Relaxed surfaces of Ba3AgCu2S3F3 (Pmmn)

Miller indices refer to the conventional cell with roughly a = 12.5 Å, b = 4.2 Å, c = 9.2 Å. A slab's termination, or an adsorbate's site, needn't be the most stable one. Unless it was free, the lattice is the bulk crystal's, which may come from another functional.

A (012) slab (8 Ag, 24 Ba, 16 Cu, 24 F and 24 S atoms), relaxed in r2SCAN with the first 48 atoms held:
96
Lattice="12.3458 0 0 0 12.5127 0 0 0 26.6245" pbc="T T F"
Cu 9.46 1.012 10.988
F 3.339 1.053 11.034
F 3.339 5.203 11.034
Cu 9.46 5.245 10.988
F 3.269 9.385 10.971
Ag 9.503 9.385 11.026
Ba 0.747 1.06 11.481
Ba 0.747 5.197 11.481
Ba 0.719 9.385 11.456
S 6.98 9.385 11.537
S 7.076 0.92 11.623
S 7.076 5.337 11.623
S 10.502 7.176 11.93
S 10.502 11.593 11.93
S 10.597 3.128 12.017
Ba 4.513 3.128 12.097
Ba 4.485 7.316 12.072
Ba 4.485 11.453 12.072
Ag 8.074 3.128 12.527
F 1.893 7.309 12.519
F 1.893 11.46 12.519
F 1.963 3.128 12.582
Cu 8.117 7.268 12.566
Cu 8.117 11.501 12.566
F 0.489 9.385 14.042
Cu 6.68 1.012 14.059
F 0.559 1.053 14.105
F 0.559 5.203 14.105
Cu 6.68 5.245 14.059
Ag 6.723 9.385 14.098
Ba 10.285 9.385 14.527
Ba 10.312 1.06 14.553
Ba 10.312 5.197 14.553
S 4.2 9.385 14.608
S 4.296 0.92 14.694
S 4.296 5.337 14.694
S 7.722 7.176 15.001
S 7.722 11.593 15.001
S 7.817 3.128 15.088
Ba 1.705 7.316 15.143
Ba 1.705 11.453 15.143
Ba 1.733 3.128 15.168
Ag 5.294 3.128 15.598
Cu 5.337 7.268 15.637
F 11.459 7.309 15.59
Cu 5.337 11.501 15.637
F 11.459 11.46 15.59
F 11.528 3.128 15.653
F 6.069 9.385 7.82
F 6.186 1.085 7.893
F 6.186 5.171 7.893
Ag 12.231 9.385 8.241
Cu 11.906 0.337 8.423
Cu 11.906 5.919 8.423
Ba 3.569 9.385 8.44
S 9.744 9.385 8.385
Ba 3.627 1.091 8.493
Ba 3.627 5.165 8.493
S 1.247 7.255 8.616
S 1.247 11.514 8.616
S 9.839 0.973 8.672
S 9.839 5.283 8.672
Ag 11.314 3.128 8.783
Ba 7.281 7.304 8.882
Ba 7.281 11.465 8.882
S 1.402 3.128 8.989
Ba 7.47 3.128 8.965
F 4.718 7.306 9.4
F 4.718 11.463 9.4
F 4.884 3.128 9.488
Cu 10.433 7.481 9.559
Cu 10.433 11.288 9.559
Cu 4.364 1.224 17.065
Cu 4.364 5.032 17.065
F 9.914 9.385 17.137
F 10.079 1.05 17.224
F 10.079 5.207 17.224
S 1.05 9.385 17.636
Ba 7.517 1.048 17.742
Ba 7.517 5.208 17.742
Ba 7.327 9.385 17.659
Ag 3.484 9.385 17.842
S 1.205 0.999 18.008
S 1.205 5.257 18.008
S 4.959 7.229 17.952
S 4.959 11.54 17.952
Ba 11.17 7.348 18.132
Ba 11.17 11.421 18.132
S 5.053 3.128 18.239
Ba 11.228 3.128 18.184
Cu 2.892 6.594 18.201
Cu 2.892 12.175 18.201
Ag 2.567 3.128 18.383
F 8.611 7.341 18.731
F 8.611 11.428 18.731
F 8.728 3.128 18.804

A (302) slab (8 Ag, 24 Ba, 16 Cu, 24 F and 24 S atoms), relaxed in r2SCAN with the first 48 atoms held:
96
Lattice="4.1425 0 0 0 37.1518 0 0 0 26.6554" pbc="T T F"
F 3.107 8.578 10.998
Ag 3.107 14.786 10.998
F 3.107 20.976 10.983
Cu 3.107 27.233 11.014
Cu 3.107 2.424 11.06
F 3.107 33.423 11.053
S 3.107 0.085 11.541
Ba 3.107 6.01 11.465
Ba 3.107 18.41 11.503
S 3.107 24.674 11.545
Ba 3.107 30.817 11.477
S 3.107 12.303 11.723
S 1.036 28.287 11.85
S 1.036 3.353 12.031
S 1.036 15.915 12.027
Ba 1.036 9.772 12.095
Ba 1.036 22.179 12.07
Ba 1.036 34.58 12.108
Cu 1.036 1.014 12.513
F 1.036 7.167 12.519
Cu 1.036 13.356 12.559
F 1.036 19.613 12.59
Ag 1.036 25.804 12.575
F 1.036 32.011 12.575
F 3.107 5.783 14.065
Cu 3.107 12.04 14.097
F 3.107 18.229 14.136
Cu 3.107 24.382 14.143
F 3.107 30.537 14.081
Ag 3.107 36.744 14.081
Ba 3.107 27.968 14.547
Ba 3.107 3.217 14.585
S 3.107 9.481 14.628
Ba 3.107 15.624 14.56
S 3.107 22.043 14.624
S 3.107 34.261 14.806
S 1.036 13.093 14.932
S 1.036 0.722 15.11
S 1.036 25.311 15.114
Ba 1.036 6.986 15.153
Ba 1.036 19.386 15.191
Ba 1.036 31.731 15.178
Cu 1.036 22.972 15.596
F 1.036 29.125 15.602
Cu 1.036 35.315 15.641
F 1.036 4.42 15.673
Ag 1.036 10.61 15.657
F 1.036 16.818 15.658
F 3.107 23.65 7.838
F 3.107 11.428 7.946
F 3.107 36.215 7.859
Ag 3.107 29.867 8.341
Cu 3.107 5.153 8.376
S 3.107 15.195 8.421
Cu 3.107 17.551 8.372
Ba 3.107 21.138 8.443
S 3.107 2.759 8.528
Ba 3.107 8.853 8.475
Ba 3.107 33.703 8.5
S 1.036 6.373 8.603
Cu 1.036 16.188 8.644
S 1.036 18.642 8.638
S 3.107 27.381 8.641
S 1.036 31.321 8.772
Ba 1.036 0.346 8.885
Ba 1.036 24.91 8.893
Ba 1.036 12.681 8.964
F 1.036 10.032 9.411
F 1.036 22.29 9.375
Ag 1.036 3.846 9.5
Cu 1.036 28.112 9.52
F 1.036 34.884 9.48
Cu 3.107 34.435 17.135
F 3.107 15.364 17.244
Ag 3.107 21.55 17.155
F 3.107 27.664 17.175
F 3.107 3.106 17.28
Ba 3.107 12.715 17.691
Ba 3.107 0.486 17.762
Ba 3.107 25.05 17.771
S 3.107 31.227 17.884
S 3.107 6.754 18.017
Cu 3.107 9.208 18.011
S 1.036 35.166 18.015
S 3.107 19.023 18.053
S 1.036 22.637 18.127
Ba 1.036 4.258 18.212
S 1.036 10.201 18.234
Ba 1.036 16.543 18.18
Ba 1.036 28.845 18.155
Cu 1.036 7.845 18.283
Cu 1.036 20.243 18.28
Ag 1.036 32.681 18.314
F 1.036 13.968 18.709
F 1.036 1.746 18.817
F 1.036 26.333 18.796

A (011) slab (6 Ag, 18 Ba, 12 Cu, 18 F and 18 S atoms), relaxed in r2SCAN with the first 24 atoms held:
72
Lattice="10.0467 0 0 0 12.5127 0 0 0 26.4735" pbc="T T F"
S 9.976 0.92 11.727
S 9.976 5.337 11.727
S 9.859 9.385 11.674
F 6.238 1.053 12.309
Ag 1.156 3.128 12.282
F 6.238 5.203 12.309
Cu 1.209 7.268 12.306
F 6.152 9.385 12.27
Cu 1.209 11.501 12.306
Ba 7.647 7.316 12.946
Ba 7.647 11.453 12.946
Ba 7.681 3.128 12.962
Ba 3.907 1.06 13.527
Ba 3.907 5.197 13.527
Ba 3.872 9.385 13.512
Cu 0.297 1.012 14.167
F 5.401 3.128 14.203
Cu 0.297 5.245 14.167
F 5.315 7.309 14.165
Ag 0.35 9.385 14.191
F 5.315 11.46 14.165
S 1.577 7.176 14.746
S 1.577 11.593 14.746
S 1.694 3.128 14.799
S 2.895 9.385 7.787
S 1.598 0.928 8.131
S 1.598 5.328 8.131
Cu 2.368 7.366 8.353
F 7.874 9.385 8.431
Cu 2.368 11.403 8.353
F 7.806 1.071 8.482
F 7.806 5.185 8.482
Ag 2.491 3.128 9.041
Ba 9.272 3.128 9.055
Ba 9.177 7.263 9.059
Ba 9.177 11.506 9.059
Ba 5.484 9.385 9.742
Ba 5.519 1.045 9.826
Ba 5.519 5.212 9.826
Ag 1.888 9.385 10.212
F 7.007 3.128 10.323
F 6.914 7.301 10.298
F 6.914 11.468 10.298
Cu 1.82 0.497 10.36
Cu 1.82 5.759 10.36
S 3.643 3.128 11.195
S 3.384 7.246 11.196
S 3.384 11.523 11.196
S 8.169 0.989 15.278
S 8.169 5.267 15.278
S 7.91 9.385 15.279
Cu 9.733 6.754 16.114
Cu 9.733 12.015 16.114
F 4.639 1.045 16.176
F 4.639 5.211 16.176
F 4.546 9.385 16.15
Ag 9.665 3.128 16.262
Ba 6.034 7.301 16.647
Ba 6.034 11.468 16.647
Ba 6.069 3.128 16.732
Ba 2.376 1.006 17.414
Ba 2.376 5.25 17.414
Ba 2.281 9.385 17.419
Ag 9.063 9.385 17.432
F 3.679 3.128 18.043
F 3.747 7.327 17.992
F 3.747 11.442 17.992
Cu 9.185 1.11 18.12
Cu 9.185 5.147 18.12
S 9.955 7.185 18.342
S 9.955 11.584 18.342
S 8.659 3.128 18.686

A (211) slab (8 Ag, 24 Ba, 16 Cu, 24 F and 24 S atoms), relaxed in r2SCAN with the first 40 atoms held:
96
Lattice="10.0467 0 0 3.4161 14.613 0 0 0 29.2276" pbc="T T F"
Ag 2.864 0.247 12.181
F 9.569 7.56 12.17
S 6.701 10.122 12.2
Ba 9.031 12.446 12.178
F 8.731 4.805 12.721
Cu 5.422 12.075 12.702
S 1.637 2.425 12.846
Ba 12.805 14.51 12.763
S 4.993 4.39 13.15
Ba 7.288 6.919 13.233
F 7.946 2.011 13.275
Cu 4.625 9.354 13.294
Ag 3.766 6.568 13.815
Ba 11.063 8.982 13.818
S 3.346 11.307 13.796
F 10.525 13.868 13.826
Ba 5.615 1.376 14.315
Cu 2.917 3.78 14.34
S 6.819 13.56 14.336
F 9.654 11.121 14.363
Cu 2.005 1.086 14.888
Ba 9.355 3.491 14.913
S 1.52 5.919 14.891
F 8.731 8.359 14.865
F 7.861 5.611 15.402
S 4.993 8.172 15.431
Ba 7.323 10.497 15.41
Ag 4.572 12.911 15.412
Cu 3.713 10.125 15.933
F 7.023 2.855 15.952
Ba 11.097 12.56 15.994
S 9.976 0.476 16.078
S 3.285 2.441 16.381
F 6.238 0.061 16.507
Ba 5.58 4.97 16.465
Cu 2.917 7.404 16.526
Ag 2.058 4.619 17.047
Ba 9.355 7.033 17.049
S 11.684 9.358 17.028
F 8.817 11.919 17.057
F 9.064 0.741 7.752
S 4.747 9.9 7.967
Cu 6.59 10.946 8.232
Ba 2.773 7.605 8.275
S 3.035 4.348 8.554
F 11.391 9.603 8.827
S 8.382 12.023 8.846
Ba 10.533 14.374 8.873
Ba 0.781 1.681 9.207
Cu 4.896 5.199 9.23
F 10.659 6.904 9.378
Ag 4.211 2.595 9.574
Cu 6.619 12.863 9.789
Ba 9.152 8.909 9.902
F 9.731 3.758 10.039
S 6.613 6.299 9.963
Ag 5.724 9.284 10.124
F 8.659 1.149 10.505
Ba 2.809 10.972 10.475
S 4.783 13.443 10.698
F 11.307 13.061 10.888
Cu 4.821 6.958 10.994
S 5.183 1.034 11.056
Ba 7.412 3.39 11.108
Ba 11.071 5.428 11.47
F 10.496 10.341 11.582
S 3.109 8.029 11.665
Cu 3.744 2.818 12.145
Cu 1.179 2.048 17.083
F 7.889 9.138 17.645
S 5.229 11.45 17.562
Ba 7.314 14.051 17.758
Ba 7.558 1.476 18.12
S 9.786 3.832 18.171
Cu 3.518 12.521 18.234
F 7.078 6.418 18.339
S 3.555 6.037 18.53
F 6.311 3.717 18.722
Ba 5.529 8.507 18.752
Ag 2.614 10.196 19.103
F 5.238 1.108 19.189
Ba 9.233 10.57 19.326
S 11.773 13.18 19.265
Cu 1.719 6.616 19.438
Ag 0.711 2.271 19.653
F 7.726 12.575 19.849
Ba 4.142 3.185 20.021
Cu 3.442 14.28 19.997
Ba 7.852 5.105 20.354
S 10.004 7.456 20.382
F 6.994 9.876 20.4
S 1.888 0.518 20.674
Cu 11.796 8.533 20.996
Ba 5.566 11.874 20.953
S 3.591 9.579 21.261
F 5.905 4.125 21.475
